Relaxed structures from a DFT study of these cases:
- an O vacancy with added 2 H near the interface of amorphous SiO2 on amorphous InGaZnO4
- an O vacancy near the interface of amorphous SiO2 on amorphous InGaZnO4

They can include metastable forms and reference structures, such as a clean host or a free molecule. Learned potentials proposed many of the starting structures, and made any amorphous part.

A periodic cell (Ga20H2In20O149Si35Zn20, charge +2), relaxed in r2SCAN:
246
Lattice="11 0 0 0 11 0 0 0 26.3236" pbc="T T T"
Si 9.335 10.104 0.101
O 7.64 9.962 0.214
O 4.684 10.243 0.222
O 6.715 1.877 0.386
O 9.784 0.557 0.511
Zn 0.465 5.747 0.533
O 1.557 7.438 0.514
Zn 8.829 2.144 0.55
O 4.647 3.738 0.573
Ga 6.279 0.147 0.73
O 2.118 2.502 0.722
O 2.01 10.398 0.825
In 5.409 5.78 0.896
O 9.561 5.991 0.946
O 6.641 7.458 1.149
O 10.048 9.034 1.131
In 8.665 7.574 1.784
Ga 0.909 8.74 1.843
Zn 2.994 3.866 1.94
O 9.054 3.225 2.135
In 1.815 1.018 2.185
O 1.045 4.718 2.2
Zn 4.529 9.438 2.511
O 6.041 10.837 2.51
O 4.28 5.426 2.659
O 2.661 8.471 2.796
Ga 10.66 3.617 2.868
O 10.943 7.481 3.076
O 5.988 2.845 3.161
O 0.677 10.249 3.172
O 3.462 10.95 3.296
O 0.46 2.057 3.438
O 3.132 2.548 3.428
Zn 7.846 2.516 3.394
O 8.18 8.594 3.538
Zn 3.62 7.015 3.688
Ga 5.506 4.502 3.757
O 6.987 5.62 3.849
Zn 0.78 5.9 3.836
Zn 7.423 10.332 3.804
In 5.004 1.206 3.978
O 5.064 8.324 4.148
Ga 2.231 9.838 4.125
O 8.551 0.876 4.213
O 10.259 4.568 4.492
Zn 6.745 7.466 4.479
In 10.617 0.553 4.675
In 9.927 8.175 4.742
O 2.378 6.142 4.932
Ga 2.484 2.185 5.123
O 6.244 10.94 5.311
O 1.707 0.523 5.416
O 4.726 4.582 5.424
In 8.301 5.064 5.4
O 7.248 3.226 5.576
O 2.596 8.988 5.68
O 8.338 7.189 5.811
O 10.346 9.818 5.846
O 4.202 1.863 5.879
Zn 5.073 9.336 5.928
O 0.124 6.957 6.112
O 1.786 3.536 6.247
Zn 10.777 3.599 6.227
In 7.876 1.317 6.282
O 10.046 1.798 6.326
Ga 3.107 4.923 6.259
Ga 1.902 7.452 6.421
Ga 5.606 3.512 6.702
O 6.027 7.89 6.91
H 7.951 9.976 7.147
O 9.383 4.768 7.229
Ga 7.73 8.373 7.329
In 2.029 10.443 7.254
O 3.132 6.395 7.404
O 4.229 10.133 7.536
Ga 4.47 0.963 7.609
O 6.103 1.817 7.582
Ga 10.207 6.418 7.644
O 6.506 4.922 7.662
Zn 10.457 9.316 7.732
O 3.93 3.863 7.853
Zn 5.225 6.563 8.052
O 1.436 8.5 8.065
O 2.723 1.226 8.197
Zn 10.318 1.523 8.33
O 9.27 7.885 8.294
O 8.429 2.168 8.4
Ga 2.324 2.983 8.437
O 0.307 10.87 8.465
Ga 7.912 4.045 8.595
O 0.49 3.092 8.78
O 0.536 5.877 8.796
Ga 6.759 1.52 9.415
In 2.29 6.955 9.418
O 4.319 7.645 9.479
O 6.93 8.931 9.633
O 5.031 0.688 9.662
In 4.768 9.607 9.716
Zn 4.79 4.072 9.779
Ga 10.787 4.474 9.789
O 6.596 3.346 9.909
O 8.968 4.904 9.885
H 6.794 7.984 9.942
Zn 0.963 9.749 10.142
O 3.098 3.028 10.215
O 6.443 6.426 10.526
O 3.582 5.537 10.559
O 2.855 10.135 10.727
O 7.669 0.686 10.772
O 10.323 10.426 10.885
In 3.163 1.139 11.002
In 8.405 9.677 10.99
O 1.389 8.009 11.059
Ga 8.01 5.849 11.261
O 9.789 2.57 11.417
O 0.577 4.95 11.377
Ga 4.836 6.725 11.367
Zn 2.424 4.277 11.547
O 9.06 7.308 11.682
Ga 10.601 0.961 11.911
In 7.759 2.598 11.861
O 1.304 1.641 11.99
O 4.777 8.53 12.027
O 5.724 2.453 12.305
In 0.18 6.92 12.381
O 7.632 4.603 12.562
Zn 10.587 3.866 12.687
In 2.742 8.943 12.775
O 7.625 9.489 12.89
O 3.626 1.081 13.064
O 4.607 5.722 13.08
O 9.927 0.068 13.443
O 2.231 6.868 13.365
Si 5.135 1.516 13.526
O 2.497 4.174 13.468
Ga 5.782 9.188 13.542
Zn 8.556 7.887 13.585
O 5.958 0.12 13.679
O 10.237 5.529 13.663
O 10.451 8.408 13.717
O 1.387 10.195 13.727
In 6 4.22 13.912
Si 3.155 5.629 13.91
Zn 7.92 0.17 13.96
In 1.944 2.047 14.02
O 8.231 2.101 14.031
O 10.869 2.666 14.151
Si 10.864 9.908 14.163
O 6.651 7.717 14.365
O 4.101 9.194 14.52
O 5.124 2.538 14.751
Si 9.48 2.561 15.002
Si 9.775 5.48 15.218
O 8.667 6.674 15.423
O 9.109 4.046 15.54
O 3.455 5.66 15.491
O 6.395 5.287 15.551
Si 7.008 6.734 15.627
O 10.411 10.051 15.726
O 2.123 2.046 15.99
O 0.066 5.713 16.133
Si 4.062 9.683 16.094
O 9.735 1.564 16.239
O 5.406 10.562 16.277
O 7.914 10.783 16.406
O 2.757 10.538 16.472
Si 9.526 0.019 16.669
O 4.408 3.727 17.046
Si 3.613 5.111 17.022
O 6.638 7.44 17.023
Si 2.478 1.008 17.146
O 4.198 8.454 17.118
Si 6.528 0.173 17.242
O 6.319 1.77 17.385
O 2.111 4.953 17.625
Si 0.6 5.526 17.64
Si 4.974 2.522 17.938
Si 5.26 7.502 17.884
O 3.797 1.411 18.015
O 4.483 6.098 17.972
O 1.256 0.915 18.197
O 9.902 10.767 18.204
O 0.585 7.009 18.291
O 10.599 4.557 18.471
O 6.512 10.512 18.72
Si 10.918 0.721 19.054
O 10.074 2.083 19.273
O 5.75 8.069 19.327
O 5.373 3.104 19.404
O 2.618 8.097 19.62
Si 10.35 3.592 19.745
Si 1.161 7.393 19.737
Si 5.884 9.597 19.898
O 4.356 9.967 20.311
O 3.138 4.057 20.392
O 0.289 0.062 20.469
O 0.177 8.426 20.498
Si 4.714 3.873 20.647
O 1.324 6.043 20.602
O 0.672 3.517 20.661
O 9.124 4.14 20.681
O 5.294 5.375 20.871
Si 3.347 8.835 20.871
Si 1.786 4.58 21.077
Si 0.627 9.749 21.331
O 6.721 9.748 21.266
O 2.198 9.601 21.713
O 4.071 7.676 21.767
O 4.944 3.025 22.006
Si 5.029 6.412 22.081
Si 8.828 3.967 22.259
O 7.528 3.058 22.519
O 6.488 6.971 22.463
O 1.947 4.669 22.679
O 10.838 9.843 22.72
O 6.067 0.843 22.831
Si 6.744 10.376 22.777
O 8.915 8.051 22.857
Si 6.096 2.439 22.965
O 10.163 3.397 22.972
O 8.565 5.406 23.046
O 8.324 10.617 23.092
Si 7.879 6.886 23.229
O 4.388 5.555 23.337
Si 9.441 9.501 23.397
Si 2.94 5.024 23.882
O 6.065 9.429 23.887
O 5.759 2.872 24.5
Si 10.581 3.386 24.537
O 2.365 6.303 24.722
O 0.746 2.293 24.79
O 2.977 3.664 24.792
O 7.612 6.927 24.847
O 9.699 9.474 24.987
O 2.824 9.06 25.099
O 3.003 0.888 25.182
O 10.923 4.868 25.153
O 9.136 3.122 25.278
Si 2.243 2.342 25.422
In 8.717 5.219 25.578
In 6.204 8.421 25.62
Si 2.753 7.533 25.698
Si 3.11 10.436 25.939
Si 5.94 3.196 26.066
O 4.313 7.261 26.178
O 6.883 4.527 26.295

A periodic cell (Ga20H2In20O149Si35Zn20, charge +2), relaxed in r2SCAN:
246
Lattice="11 0 0 0 11 0 0 0 26.3236" pbc="T T T"
O 7.608 9.908 0.201
Si 9.303 10.055 0.155
O 4.685 10.202 0.16
O 6.695 1.829 0.392
O 1.529 7.386 0.508
O 9.716 0.5 0.64
O 4.634 3.675 0.561
Zn 0.424 5.701 0.578
Ga 6.255 0.096 0.709
Zn 8.794 2.12 0.654
O 2.136 2.433 0.725
O 1.986 10.326 0.791
In 5.385 5.732 0.871
O 9.51 5.925 0.992
O 6.575 7.438 1.166
O 9.981 8.951 1.172
In 8.582 7.49 1.849
Zn 2.985 3.802 1.94
Ga 0.891 8.647 1.857
In 1.785 0.918 2.148
O 1.043 4.649 2.202
O 9.012 3.136 2.289
O 6.059 10.778 2.502
O 4.291 5.32 2.638
Zn 4.631 9.287 2.629
O 2.695 8.381 2.796
Ga 10.679 3.537 2.886
O 10.965 7.4 3.068
O 6.04 2.796 3.208
O 0.69 10.145 3.192
O 3.471 10.86 3.205
O 0.431 1.933 3.37
O 3.116 2.486 3.446
Zn 7.872 2.4 3.622
O 8.151 8.504 3.635
Ga 5.566 4.484 3.739
Zn 3.637 6.894 3.653
Zn 7.442 10.257 3.779
In 4.923 1.199 3.854
O 7.04 5.577 3.877
Zn 0.803 5.84 3.879
Ga 2.273 9.759 4.096
O 5.115 8.084 4.194
O 8.509 0.728 4.441
O 10.401 4.448 4.54
In 10.666 0.524 4.711
In 9.962 8.16 4.726
Zn 6.844 7.368 4.816
O 2.428 6.075 4.933
O 5.894 10.596 5.122
Ga 2.566 2.155 5.185
In 8.435 4.893 5.315
O 1.785 0.481 5.394
O 4.819 4.533 5.428
O 7.4 3.073 5.657
O 2.716 8.941 5.672
O 8.602 6.905 5.808
O 4.304 1.804 5.869
O 10.418 9.797 5.85
O 0.174 6.971 6.049
Zn 4.801 9.006 5.992
H 6.216 10.953 5.96
O 1.907 3.518 6.299
Ga 3.221 4.936 6.279
O 10.258 1.793 6.414
Zn 10.9 3.635 6.381
Ga 1.901 7.43 6.42
In 8.194 1.214 6.602
Ga 5.724 3.474 6.697
O 6.275 8.023 6.95
O 9.429 4.736 7.282
In 2.073 10.477 7.251
O 3.06 6.374 7.425
Ga 9.931 6.591 7.422
O 6.182 1.766 7.606
Ga 7.621 9.174 7.642
O 4.255 10.148 7.591
Ga 4.497 0.989 7.665
O 6.593 4.916 7.661
Zn 10.524 9.388 7.76
O 4.045 3.849 7.853
O 1.483 8.582 8.022
O 2.74 1.278 8.177
O 9.148 8.143 8.195
Zn 5.7 6.652 8.271
Ga 2.387 3.048 8.405
Zn 10.463 1.615 8.495
O 8.549 2.218 8.535
O 0.386 10.93 8.527
Ga 7.993 4.065 8.603
O 0.34 6.194 8.713
O 0.558 3.28 8.751
In 2.28 7.006 9.354
O 4.36 7.703 9.431
Ga 6.766 1.544 9.463
O 6.946 9.098 9.642
O 5.009 0.752 9.701
Ga 10.794 4.733 9.653
Zn 4.811 4.106 9.754
In 4.701 9.672 9.779
O 6.617 3.376 9.913
O 8.96 4.961 9.923
H 6.853 8.13 9.89
O 3.11 3.087 10.205
Zn 0.973 9.809 10.163
O 6.445 6.509 10.399
O 3.581 5.596 10.516
O 7.645 0.729 10.841
O 2.845 10.214 10.793
O 10.352 10.51 10.923
In 3.16 1.225 11.038
O 1.415 8.063 11.035
In 8.452 9.762 11.072
Ga 7.998 5.93 11.229
O 0.574 5.058 11.301
Ga 4.82 6.795 11.302
O 9.773 2.601 11.445
Zn 2.404 4.35 11.5
O 9.024 7.405 11.666
In 7.753 2.68 11.872
Ga 10.61 1.033 11.974
O 1.306 1.738 12.009
O 4.794 8.591 12
O 5.711 2.519 12.32
In 0.179 6.987 12.35
O 7.572 4.708 12.532
Zn 10.613 3.928 12.617
In 2.739 9.002 12.779
O 7.628 9.543 12.943
O 4.596 5.798 13.037
O 3.614 1.143 13.094
O 2.484 4.248 13.428
O 2.22 6.939 13.365
O 9.913 0.116 13.475
Si 5.127 1.576 13.541
Ga 5.781 9.239 13.545
O 10.243 5.579 13.634
Zn 8.551 7.924 13.601
O 5.945 0.177 13.685
O 10.447 8.456 13.701
O 1.376 10.246 13.725
In 5.962 4.286 13.894
Si 3.151 5.697 13.882
Zn 7.9 0.236 14.011
In 1.95 2.149 14.04
O 8.224 2.166 14.031
O 10.866 2.739 14.126
Si 10.86 9.95 14.171
O 6.62 7.737 14.345
O 4.097 9.238 14.509
O 5.109 2.602 14.762
Si 9.485 2.618 14.987
Si 9.777 5.529 15.191
O 8.657 6.719 15.389
O 9.113 4.099 15.53
O 6.395 5.316 15.547
O 3.468 5.682 15.461
Si 6.994 6.769 15.61
O 10.415 10.075 15.737
O 2.095 2.098 16.012
O 0.051 5.766 16.131
Si 4.057 9.723 16.087
O 9.746 1.604 16.214
O 5.412 10.584 16.271
O 7.915 10.831 16.392
O 2.756 10.587 16.456
Si 9.53 0.063 16.662
O 4.406 3.758 17.046
Si 3.608 5.139 17
O 6.626 7.481 17.002
O 4.181 8.491 17.107
Si 6.528 0.2 17.242
Si 2.468 1.047 17.152
O 6.315 1.795 17.378
O 2.102 4.977 17.589
Si 0.592 5.552 17.634
Si 4.974 2.552 17.935
O 4.471 6.132 17.948
Si 5.247 7.536 17.866
O 3.794 1.443 18.013
O 1.256 0.93 18.212
O 9.891 10.804 18.198
O 0.596 7.027 18.301
O 10.6 4.578 18.474
O 6.51 10.532 18.716
Si 10.912 0.738 19.065
O 10.068 2.102 19.276
O 5.744 8.088 19.311
O 5.387 3.125 19.398
O 2.633 8.105 19.638
Si 1.177 7.398 19.75
Si 10.347 3.611 19.75
Si 5.893 9.607 19.897
O 4.37 9.976 20.335
O 3.137 4.039 20.37
O 0.272 0.06 20.475
O 0.188 8.423 20.513
Si 4.712 3.874 20.645
O 1.343 6.04 20.601
O 0.669 3.518 20.661
O 9.134 4.154 20.707
O 5.272 5.382 20.878
Si 3.357 8.846 20.892
Si 1.795 4.571 21.068
O 6.751 9.735 21.254
Si 0.624 9.752 21.344
O 2.2 9.618 21.719
O 4.077 7.684 21.79
O 4.94 3.016 21.999
Si 5.024 6.408 22.1
Si 8.826 3.958 22.282
O 7.518 3.053 22.516
O 6.495 6.947 22.475
O 1.96 4.637 22.668
O 10.837 9.835 22.733
O 6.069 0.822 22.798
Si 6.751 10.354 22.771
O 8.921 8.038 22.917
Si 6.091 2.416 22.952
O 10.136 3.361 23.017
O 8.566 5.391 23.084
O 8.325 10.602 23.114
Si 7.875 6.873 23.264
O 4.384 5.542 23.352
Si 9.449 9.498 23.436
Si 2.936 4.986 23.883
O 6.064 9.399 23.866
O 5.753 2.825 24.492
Si 10.558 3.34 24.584
O 2.335 6.253 24.718
O 0.732 2.255 24.816
O 2.968 3.619 24.784
O 7.585 6.903 24.877
O 9.729 9.507 25.022
O 2.808 9.002 25.078
O 2.983 0.835 25.162
O 10.895 4.832 25.183
Si 2.241 2.293 25.42
O 9.133 3.065 25.356
In 8.701 5.184 25.59
In 6.157 8.399 25.617
Si 2.724 7.483 25.69
Si 3.099 10.38 25.916
Si 5.93 3.144 26.059
O 4.284 7.207 26.164
O 6.866 4.482 26.288

A periodic cell (Ga20H2In20O149Si35Zn20, charge +3, net moment 1 μB), relaxed in r2SCAN:
246
Lattice="11 0 0 0 11 0 0 0 26.3236" pbc="T T T"
Si 9.345 10.088 0.127
O 7.649 9.911 0.249
O 4.644 10.168 0.329
O 6.713 1.812 0.364
Zn 0.503 5.658 0.484
O 1.588 7.35 0.518
O 9.771 0.519 0.641
Zn 8.807 2.111 0.576
O 4.666 3.671 0.57
Ga 6.277 0.091 0.737
O 2.127 2.431 0.722
O 1.936 10.313 0.815
In 5.442 5.705 0.884
O 9.597 5.886 0.912
O 10.092 8.976 1.086
O 6.67 7.388 1.168
In 8.73 7.501 1.708
Ga 0.913 8.672 1.807
Zn 2.992 3.791 1.935
In 1.716 0.946 2.152
O 9.008 3.175 2.181
O 1.048 4.647 2.182
Zn 4.507 9.383 2.453
O 6.05 10.849 2.536
O 4.264 5.342 2.627
Ga 10.643 3.577 2.845
O 2.609 8.421 2.793
O 10.908 7.412 3.025
O 5.974 2.801 3.189
O 3.406 10.899 3.201
O 0.618 10.151 3.255
O 0.377 1.972 3.38
O 8.216 8.635 3.41
O 3.081 2.505 3.479
Zn 7.825 2.493 3.469
Zn 3.564 6.922 3.595
Ga 5.507 4.475 3.743
O 7.021 5.547 3.727
Zn 0.784 5.861 3.795
Zn 7.451 10.339 3.788
In 4.894 1.192 3.873
O 5.026 8.183 4.038
Zn 6.761 7.436 4.123
Ga 2.235 9.793 4.118
O 8.462 0.875 4.437
O 10.3 4.54 4.476
In 10.634 0.54 4.718
In 9.947 8.241 4.653
O 2.369 6.105 4.916
Ga 2.538 2.142 5.215
O 5.934 10.565 5.177
In 8.354 5.097 5.322
O 1.743 0.463 5.428
O 4.78 4.574 5.429
O 7.309 3.284 5.58
O 8.282 7.197 5.609
O 2.692 8.934 5.669
O 4.29 1.805 5.877
O 10.125 9.856 5.882
Zn 4.797 8.97 5.963
H 6.224 10.969 6.004
O 0.081 7.002 6.055
O 1.881 3.538 6.307
Zn 10.891 3.719 6.251
Ga 3.18 4.955 6.268
O 10.295 1.874 6.378
Ga 1.867 7.422 6.398
In 8.206 1.608 6.457
Ga 5.669 3.53 6.725
O 5.989 7.863 7.072
Ga 7.736 8.278 7.077
O 9.421 4.819 7.189
In 2.079 10.431 7.301
O 3.024 6.374 7.421
O 6.244 1.711 7.529
Ga 10.22 6.465 7.629
O 4.237 10.129 7.583
Ga 4.505 0.97 7.664
O 6.597 4.936 7.675
Zn 10.444 9.355 7.753
O 4.051 3.844 7.871
O 1.394 8.51 7.998
O 2.732 1.274 8.149
O 9.192 7.922 8.188
Zn 10.48 1.582 8.447
Ga 2.386 3.034 8.433
Zn 5.553 6.554 8.432
O 8.571 2.266 8.48
O 0.346 10.873 8.498
Ga 7.969 4.102 8.64
O 0.557 3.187 8.822
O 0.498 5.968 8.831
Ga 6.777 1.542 9.438
In 2.296 6.997 9.403
O 4.302 7.696 9.53
O 5.027 0.77 9.638
Zn 4.81 4.071 9.841
Ga 10.805 4.548 9.827
O 6.909 9.118 9.793
In 4.771 9.662 9.772
O 6.624 3.365 9.895
O 8.988 5.001 9.898
H 6.841 8.155 9.985
O 3.11 3.063 10.224
Zn 0.955 9.815 10.217
O 6.399 6.422 10.439
O 3.589 5.559 10.561
O 7.679 0.77 10.816
O 2.865 10.199 10.759
O 10.328 10.555 10.905
O 1.388 8.062 11.049
In 3.148 1.199 11.055
In 8.425 9.787 11.117
Ga 7.992 5.926 11.254
O 9.789 2.67 11.443
O 0.589 5.028 11.409
Ga 4.806 6.779 11.381
Zn 2.424 4.317 11.558
O 9.016 7.393 11.691
In 7.755 2.66 11.905
Ga 10.603 1.068 11.971
O 1.306 1.748 12.022
O 4.791 8.578 12.056
O 5.702 2.503 12.3
In 0.181 6.988 12.391
O 7.582 4.686 12.543
Zn 10.597 3.948 12.726
In 2.757 8.997 12.818
O 7.648 9.559 13.009
O 3.613 1.133 13.101
O 4.599 5.782 13.083
O 2.228 6.929 13.379
O 9.919 0.14 13.466
Si 5.128 1.574 13.537
O 2.491 4.235 13.48
Zn 8.559 7.921 13.633
Ga 5.791 9.234 13.585
O 5.945 0.179 13.698
O 10.212 5.61 13.678
O 10.451 8.478 13.705
O 1.384 10.261 13.714
In 5.983 4.288 13.933
Si 3.15 5.688 13.924
Zn 7.895 0.235 14.096
In 1.951 2.127 14.064
O 8.226 2.169 14.059
O 10.865 2.724 14.171
Si 10.864 9.974 14.166
O 6.628 7.713 14.353
O 4.106 9.228 14.548
O 5.122 2.601 14.756
Si 9.48 2.623 15.031
Si 9.774 5.547 15.244
O 3.471 5.7 15.498
O 8.664 6.74 15.454
O 9.116 4.109 15.563
O 6.418 5.312 15.585
Si 6.998 6.774 15.643
O 10.428 10.101 15.733
O 2.118 2.111 16.029
O 0.074 5.772 16.145
Si 4.06 9.717 16.124
O 9.733 1.611 16.256
O 5.427 10.562 16.301
O 7.926 10.821 16.406
O 2.765 10.598 16.468
Si 9.542 0.061 16.685
O 4.422 3.754 17.046
Si 3.619 5.133 17.029
O 6.607 7.504 17.017
Si 2.483 1.056 17.169
O 4.161 8.491 17.153
Si 6.539 0.189 17.269
O 6.328 1.786 17.388
O 2.115 4.965 17.616
Si 0.61 5.55 17.651
Si 4.991 2.553 17.942
Si 5.239 7.535 17.896
O 3.81 1.446 18.032
O 4.482 6.122 17.98
O 1.264 0.943 18.217
O 9.912 10.79 18.215
O 0.61 7.02 18.324
O 10.606 4.571 18.466
O 6.529 10.529 18.747
Si 10.928 0.739 19.075
O 10.072 2.096 19.285
O 5.749 8.082 19.337
O 5.406 3.14 19.398
Si 10.363 3.606 19.742
O 2.647 8.083 19.668
Si 1.181 7.397 19.774
Si 5.894 9.602 19.918
O 4.369 9.976 20.341
O 3.161 4.091 20.367
O 0.308 0.075 20.484
O 0.198 8.44 20.519
O 0.694 3.517 20.644
Si 4.733 3.897 20.64
O 1.323 6.048 20.647
O 9.146 4.159 20.69
O 5.321 5.392 20.889
Si 3.37 8.839 20.911
Si 1.805 4.576 21.073
O 6.728 9.707 21.293
Si 0.648 9.764 21.348
O 2.216 9.61 21.743
O 4.102 7.686 21.818
O 4.942 3.026 21.99
Si 5.05 6.409 22.113
Si 8.843 3.945 22.258
O 7.526 3.058 22.509
O 6.51 6.956 22.524
O 1.979 4.609 22.677
O 10.852 9.861 22.732
O 6.063 0.829 22.792
Si 6.747 10.365 22.789
Si 6.095 2.423 22.936
O 8.942 8.049 22.888
O 10.162 3.329 22.965
O 8.602 5.381 23.076
O 8.327 10.619 23.087
Si 7.92 6.871 23.253
O 4.409 5.523 23.353
Si 9.453 9.517 23.399
Si 2.968 4.955 23.881
O 6.077 9.457 23.945
O 5.756 2.827 24.479
Si 10.601 3.295 24.523
O 2.386 6.219 24.741
O 0.768 2.202 24.777
O 2.997 3.587 24.788
O 7.669 6.903 24.877
O 9.71 9.534 24.99
O 10.953 4.777 25.127
O 2.843 8.986 25.118
O 3.02 0.807 25.213
O 9.165 3.031 25.285
Si 2.261 2.269 25.417
In 8.743 5.136 25.534
In 6.238 8.356 25.622
Si 2.783 7.453 25.703
Si 5.947 3.136 26.041
Si 3.09 10.357 25.968
O 4.348 7.199 26.182
O 6.904 4.46 26.264

A periodic cell (Ga20H2In20O149Si35Zn20, charge +3, net moment 1 μB), relaxed in r2SCAN:
246
Lattice="11 0 0 0 11 0 0 0 26.3236" pbc="T T T"
O 6.885 4.531 0.002
Si 9.34 10.08 0.113
O 7.643 9.959 0.202
O 4.703 10.254 0.179
O 6.738 1.878 0.422
Zn 8.885 2.119 0.469
O 1.552 7.439 0.517
O 9.804 0.524 0.555
O 4.654 3.718 0.587
Zn 0.438 5.766 0.558
Ga 6.283 0.137 0.729
O 2.108 2.483 0.728
O 2.033 10.371 0.828
In 5.397 5.784 0.902
O 9.532 6.006 0.985
O 6.585 7.493 1.159
O 10.016 9.001 1.156
In 8.586 7.573 1.818
Ga 0.909 8.717 1.848
Zn 3.014 3.851 1.922
O 9.149 3.202 2.073
In 1.847 0.978 2.174
O 1.081 4.713 2.192
O 6.049 10.825 2.52
Zn 4.591 9.396 2.598
O 4.29 5.408 2.672
O 2.717 8.449 2.813
Ga 10.739 3.574 2.855
O 10.992 7.472 3.076
Zn 7.869 2.406 3.175
O 6.042 2.845 3.217
O 0.692 10.221 3.182
O 3.478 10.934 3.328
O 3.176 2.544 3.423
O 0.534 2.028 3.47
O 8.137 8.549 3.621
Zn 3.68 6.999 3.714
Ga 5.529 4.511 3.773
O 6.988 5.636 3.848
Zn 0.818 5.895 3.829
Zn 7.43 10.31 3.829
In 5.003 1.221 3.987
Ga 2.245 9.803 4.12
O 8.538 0.892 4.179
O 5.127 8.28 4.247
O 10.365 4.488 4.498
In 10.596 0.554 4.678
In 9.932 8.159 4.72
Zn 6.829 7.418 4.771
O 2.399 6.147 4.946
Ga 2.44 2.173 5.08
In 8.405 4.913 5.231
O 6.253 10.976 5.332
O 1.666 0.522 5.449
O 4.745 4.612 5.449
O 7.21 3.261 5.729
O 2.632 9.014 5.704
O 8.583 6.906 5.806
O 10.179 9.848 5.82
O 4.152 1.837 5.88
Zn 5.089 9.376 5.93
O 0.17 7.039 6.091
O 1.781 3.521 6.245
Ga 3.097 4.921 6.246
In 7.835 1.316 6.285
O 9.983 1.796 6.343
Zn 10.779 3.585 6.335
Ga 1.919 7.477 6.422
Ga 5.604 3.571 6.757
O 6.223 7.99 6.904
O 9.317 4.719 7.271
In 2.053 10.475 7.266
O 3.163 6.425 7.402
Ga 9.946 6.521 7.417
H 7.872 10.35 7.427
Ga 4.46 0.992 7.58
O 4.273 10.155 7.573
O 6.056 1.87 7.662
Zn 10.46 9.372 7.673
O 3.867 3.869 7.823
O 6.34 4.94 7.904
Zn 5.187 6.682 7.937
Ga 7.546 8.809 7.892
O 1.466 8.57 8.085
O 2.739 1.225 8.291
Zn 10.266 1.542 8.339
O 9.201 8.037 8.263
Ga 2.28 2.997 8.393
O 8.389 2.185 8.49
O 0.304 10.918 8.455
Ga 7.897 4.064 8.604
O 0.449 3.165 8.714
O 0.387 6.043 8.662
In 2.229 6.964 9.372
Ga 6.74 1.547 9.486
O 4.331 7.673 9.489
Zn 4.781 4.119 9.658
Ga 10.766 4.627 9.658
O 6.894 9.026 9.657
O 5.024 0.713 9.78
In 4.757 9.645 9.768
O 8.928 4.935 9.917
O 6.565 3.356 10.044
Zn 0.913 9.726 10.079
O 3.062 3.079 10.186
H 6.668 7.474 10.254
O 3.579 5.568 10.511
O 6.486 6.588 10.686
O 2.803 10.135 10.747
O 10.25 10.403 10.826
O 7.621 0.763 10.927
In 3.081 1.158 10.863
O 1.385 8.024 11.05
In 8.326 9.714 11.034
O 0.585 5.008 11.271
Ga 8.114 5.88 11.315
Ga 4.715 6.804 11.349
O 9.802 2.618 11.444
Zn 2.443 4.308 11.527
O 9.078 7.368 11.722
Ga 10.503 0.951 11.807
O 1.239 1.554 11.927
In 7.793 2.691 11.902
O 4.753 8.583 12.042
In 0.195 6.927 12.366
O 5.715 2.607 12.539
O 7.586 4.689 12.578
Zn 10.83 3.831 12.668
In 2.703 9.024 12.757
O 3.6 1.054 12.965
O 7.587 9.489 12.958
O 4.547 5.805 13.05
O 9.895 0.074 13.398
O 2.399 4.278 13.423
O 2.205 6.979 13.402
Si 5.047 1.464 13.531
O 10.281 5.5 13.62
Zn 8.576 7.919 13.63
Ga 5.747 9.167 13.59
O 5.92 0.138 13.722
O 10.5 8.439 13.711
O 1.365 10.323 13.815
In 5.945 4.396 13.868
Si 3.083 5.685 13.898
Zn 7.898 0.198 13.968
In 1.763 1.599 13.988
O 8.213 2.12 14.032
O 10.884 2.628 14.168
Si 10.817 9.945 14.169
O 6.604 7.704 14.418
O 4.05 9.232 14.53
O 5.037 2.612 14.702
Si 9.474 2.572 14.991
Si 9.812 5.48 15.173
O 8.682 6.676 15.351
O 9.126 4.063 15.511
O 3.485 5.657 15.463
O 6.424 5.26 15.579
Si 7.031 6.721 15.652
O 10.345 10.075 15.717
O 2.346 1.902 15.86
O 0.078 5.731 16.113
Si 4.043 9.635 16.133
O 9.694 1.579 16.237
O 5.353 10.57 16.292
O 7.869 10.792 16.405
O 2.728 10.428 16.609
Si 9.475 0.041 16.683
O 4.401 3.683 16.99
Si 3.619 5.091 16.994
O 6.709 7.371 17.082
O 4.266 8.369 17.081
Si 2.491 0.96 17.152
Si 6.49 0.163 17.258
O 6.274 1.762 17.377
O 2.116 4.933 17.584
Si 0.607 5.523 17.625
Si 5.303 7.442 17.909
Si 4.945 2.518 17.963
O 4.516 6.037 17.963
O 1.179 1.011 18.083
O 3.765 1.408 18.061
O 9.873 10.785 18.206
O 0.609 7.001 18.279
O 10.604 4.551 18.446
O 6.49 10.494 18.723
Si 10.903 0.752 19.031
O 10.044 2.097 19.282
O 5.756 8.047 19.344
O 5.353 3.137 19.398
O 2.625 8.08 19.625
Si 10.343 3.609 19.741
Si 1.159 7.392 19.736
Si 5.881 9.578 19.917
O 4.353 9.949 20.317
O 0.36 0.073 20.406
O 3.135 4.079 20.401
O 0.171 8.441 20.468
O 0.674 3.518 20.64
O 1.299 6.045 20.61
Si 4.709 3.894 20.665
O 9.126 4.175 20.674
O 5.299 5.391 20.882
Si 3.34 8.824 20.884
Si 1.774 4.584 21.085
Si 0.624 9.762 21.305
O 6.729 9.752 21.271
O 2.185 9.591 21.715
O 4.061 7.672 21.786
O 4.951 3.036 22.013
Si 5.026 6.415 22.104
Si 8.828 3.994 22.254
O 7.536 3.068 22.507
O 6.48 6.985 22.486
O 1.936 4.658 22.687
O 10.804 9.889 22.669
O 6.064 0.853 22.82
Si 6.734 10.383 22.785
O 8.913 8.065 22.875
Si 6.109 2.448 22.969
O 10.177 3.437 22.953
O 8.555 5.423 23.049
O 8.306 10.624 23.13
Si 7.875 6.901 23.247
O 4.379 5.548 23.347
Si 9.441 9.518 23.404
Si 2.929 5.02 23.891
O 6.035 9.433 23.877
O 5.789 2.868 24.514
Si 10.576 3.417 24.523
O 2.343 6.3 24.718
O 0.729 2.316 24.794
O 2.971 3.662 24.805
O 7.605 6.94 24.865
O 9.742 9.493 24.988
O 2.824 9.052 25.09
O 2.978 0.881 25.176
O 9.115 3.139 25.233
O 10.9 4.888 25.174
Si 2.228 2.337 25.423
In 8.71 5.236 25.601
In 6.168 8.431 25.613
Si 2.742 7.528 25.692
Si 3.119 10.428 25.926
Si 5.955 3.192 26.083
O 4.3 7.243 26.163
